Relaxed structures: Fm-3m La(111) on P63/mmc Ti2GaC(10-10)

7 cells of La(111) on 2 of Ti2GaC(10-10), with [1-21] along [1-210]; the film is strained by +2.4% and −4.8% in the plane and +1.5% along its normal. The learned potential PET-MAD placed the film on the substrate, for up to three pairs of terminations. DFT then relaxed up to 6 Å on each side of the interface, with the rest of the substrate held and the rest of the film rigid, and the same atoms of each slab alone.

The interface (20 C, 20 Ga, 28 La and 40 Ti atoms), relaxed in r2SCAN+rVV10:
108
Lattice="-6.1288 0 0 -3.0644 -13.3164 0 0 0 38.4" pbc="T T F"
Ga -6.126 -3.333 7.37
Ga -3.061 -3.333 7.37
Ti -4.596 -5.487 8.13
Ti -1.532 -5.487 8.13
Ti -4.595 -1.176 8.134
Ti -1.531 -1.176 8.134
C -6.129 -13.282 8.8
C -3.065 -13.282 8.8
C -6.129 -6.698 8.801
C -3.065 -6.698 8.801
Ti -7.661 -12.178 9.751
Ti -4.597 -12.178 9.751
Ti -7.661 -7.798 9.755
Ti -4.596 -7.798 9.755
Ga -4.595 -3.33 9.839
Ga -1.53 -3.33 9.839
Ga -6.13 -9.988 10.619
Ga -3.065 -9.988 10.619
Ti -6.13 -5.509 10.641
Ti -3.065 -5.509 10.641
Ti -6.127 -1.15 10.643
Ti -3.063 -1.15 10.643
C -7.66 -13.303 11.502
C -4.596 -13.303 11.502
C -7.661 -6.67 11.503
C -4.596 -6.67 11.503
Ti -6.128 -12.174 12.393
Ti -3.064 -12.174 12.393
Ti -6.129 -7.802 12.392
Ti -3.064 -7.802 12.392
Ga -6.131 -3.331 12.372
Ga -3.067 -3.331 12.372
Ga -7.661 -9.987 13.261
Ga -4.597 -9.987 13.261
Ti -4.597 -5.513 13.261
Ti -1.532 -5.513 13.261
Ti -4.597 -1.145 13.261
Ti -1.532 -1.145 13.261
C -6.129 -6.658 14.146
C -3.064 -6.658 14.146
C -3.064 0 14.146
C 0 0 14.146
Ti -7.661 -12.171 15.031
Ti -4.597 -12.171 15.031
Ti -7.661 -7.803 15.031
Ti -4.597 -7.803 15.031
Ga -4.597 -3.329 15.031
Ga -1.532 -3.329 15.031
Ga -3.069 -9.987 15.829
Ga -6.125 -9.987 15.921
Ti -6.129 -5.51 15.917
Ti -3.064 -5.506 15.903
Ti -6.128 -1.153 15.904
Ti -3.064 -1.148 15.916
C -7.649 -6.636 16.797
C -4.609 -6.633 16.8
C -4.584 -0.022 16.797
C -1.544 -0.025 16.8
Ti -6.128 -12.161 17.711
Ti -3.065 -12.241 17.662
Ti -6.129 -7.814 17.71
Ti -3.066 -7.733 17.663
Ga -6.127 -3.329 17.711
Ga -3.062 -3.328 17.702
Ga -7.875 -9.987 18.297
Ga -4.388 -9.988 18.313
Ti -1.514 -5.5 18.544
Ti -4.577 -1.158 18.546
Ti -4.611 -5.498 18.555
Ti -1.545 -1.16 18.556
C -6.123 -6.6 19.527
C -3.068 -6.571 19.51
C -6.131 -0.081 19.504
C -3.057 -0.057 19.527
Ga -6.16 -9.988 20.076
Ti -7.669 -12.176 20.228
Ti -4.58 -12.145 20.226
Ti -7.67 -7.799 20.225
Ti -4.581 -7.831 20.22
Ga -3.003 -9.988 21.211
La -2.996 -4.362 21.167
La -6.058 -2.222 21.21
La -6.061 -5.613 21.976
La -2.992 -1.055 21.971
La -5.87 -9.966 22.934
La -8.956 -12.403 23.212
La -2.819 -7.561 23.199
La -4.85 -4.047 24.802
La -1.786 -2.56 24.816
La -5.295 -12.175 25.419
La -5.279 -7.735 25.464
La -1.971 -5.738 25.452
La -5.016 -0.858 25.496
La -8.332 -9.963 25.576
La -3.198 -11.847 28.473
La -6.263 -9.945 28.473
La -3.198 -8.042 28.473
La -6.263 -6.14 28.473
La -3.198 -4.238 28.473
La -6.263 -2.335 28.473
La -3.198 -0.433 28.473
La -5.307 -11.851 31.286
La -8.372 -9.949 31.286
La -5.307 -8.046 31.286
La -2.243 -6.144 31.286
La -5.307 -4.242 31.286
La -2.243 -2.339 31.286
La -5.307 -0.437 31.286

The slab of P63/mmc Ti2GaC(10-10) alone (20 C, 20 Ga and 40 Ti atoms), relaxed in r2SCAN+rVV10:
80
Lattice="-6.1288 0 0 -3.0644 -13.3164 0 0 0 26.88" pbc="T T F"
Ga -6.126 -3.333 6.654
Ga -3.061 -3.333 6.654
Ti -4.596 -5.487 7.414
Ti -1.532 -5.487 7.414
Ti -4.595 -1.176 7.418
Ti -1.531 -1.176 7.418
C -6.129 -13.282 8.084
C -3.065 -13.282 8.084
C -6.129 -6.698 8.085
C -3.065 -6.698 8.085
Ti -7.661 -12.178 9.035
Ti -4.597 -12.178 9.035
Ti -7.661 -7.798 9.039
Ti -4.596 -7.798 9.039
Ga -4.595 -3.33 9.124
Ga -1.53 -3.33 9.124
Ga -6.13 -9.988 9.903
Ga -3.065 -9.988 9.903
Ti -6.13 -5.509 9.925
Ti -3.065 -5.509 9.925
Ti -6.127 -1.15 9.927
Ti -3.063 -1.15 9.927
C -7.66 -13.303 10.787
C -4.596 -13.303 10.787
C -7.661 -6.67 10.787
C -4.596 -6.67 10.787
Ti -6.128 -12.174 11.677
Ti -3.064 -12.174 11.677
Ti -6.129 -7.802 11.677
Ti -3.064 -7.802 11.677
Ga -6.131 -3.331 11.656
Ga -3.067 -3.331 11.656
Ga -7.661 -9.987 12.546
Ga -4.597 -9.987 12.546
Ti -4.597 -5.513 12.546
Ti -1.532 -5.513 12.546
Ti -4.597 -1.145 12.546
Ti -1.532 -1.145 12.546
C -6.129 -6.658 13.43
C -3.064 -6.658 13.43
C -3.064 0 13.43
C 0 0 13.43
Ti -7.661 -12.171 14.315
Ti -4.597 -12.171 14.315
Ti -7.661 -7.803 14.315
Ti -4.597 -7.803 14.315
Ga -4.597 -3.329 14.315
Ga -1.532 -3.329 14.315
Ga -6.129 -9.987 15.225
Ga -3.064 -9.987 15.225
Ti -6.129 -5.522 15.198
Ti -3.064 -5.522 15.198
Ti -6.129 -1.136 15.198
Ti -3.064 -1.136 15.198
C -4.596 -6.653 16.078
C -1.532 -6.653 16.078
C -4.596 -0.005 16.078
C -1.532 -0.005 16.078
Ga -6.129 -3.329 16.921
Ga -3.064 -3.329 16.921
Ti -6.129 -12.173 16.973
Ti -3.065 -12.173 16.973
Ti -6.128 -7.801 16.973
Ti -3.064 -7.801 16.973
Ga -7.661 -9.987 17.747
Ga -4.596 -9.987 17.747
Ti -4.597 -5.507 17.818
Ti -1.533 -5.508 17.818
Ti -4.596 -1.151 17.819
Ti -1.532 -1.151 17.819
C -6.129 -6.595 18.796
C -3.065 -6.595 18.796
C -6.128 -0.064 18.796
C -3.064 -0.064 18.796
Ti -7.66 -12.189 19.488
Ti -4.596 -12.189 19.488
Ti -7.661 -7.786 19.487
Ti -4.597 -7.786 19.487
Ga -6.129 -9.987 20.131
Ga -3.064 -9.987 20.131

The strained slab of Fm-3m La(111) alone (28 La atoms), relaxed in r2SCAN+rVV10:
28
Lattice="-6.1288 0 0 -3.0644 -13.3164 0 0 0 22.4" pbc="T T F"
La -4.894 -7.967 6.941
La -4.876 -4.211 6.947
La -4.901 -0.376 6.947
La -4.875 -11.835 6.954
La -7.883 -9.888 6.972
La -1.814 -6.117 6.968
La -1.776 -2.272 6.953
La -7.093 -11.678 9.788
La -4.016 -9.746 9.751
La -7.069 -7.899 9.828
La -4.036 -5.986 9.806
La -0.945 -4.078 9.772
La -4.021 -2.164 9.769
La -0.957 -0.304 9.813
La -2.985 -11.836 12.888
La -6.049 -9.934 12.888
La -2.985 -8.032 12.888
La -6.049 -6.129 12.888
La -2.985 -4.227 12.888
La -6.049 -2.325 12.888
La -2.985 -0.422 12.888
La -5.094 -11.841 15.701
La -8.158 -9.938 15.701
La -5.094 -8.036 15.701
La -2.03 -6.133 15.701
La -5.094 -4.231 15.701
La -2.03 -2.329 15.701
La -5.094 -0.427 15.701
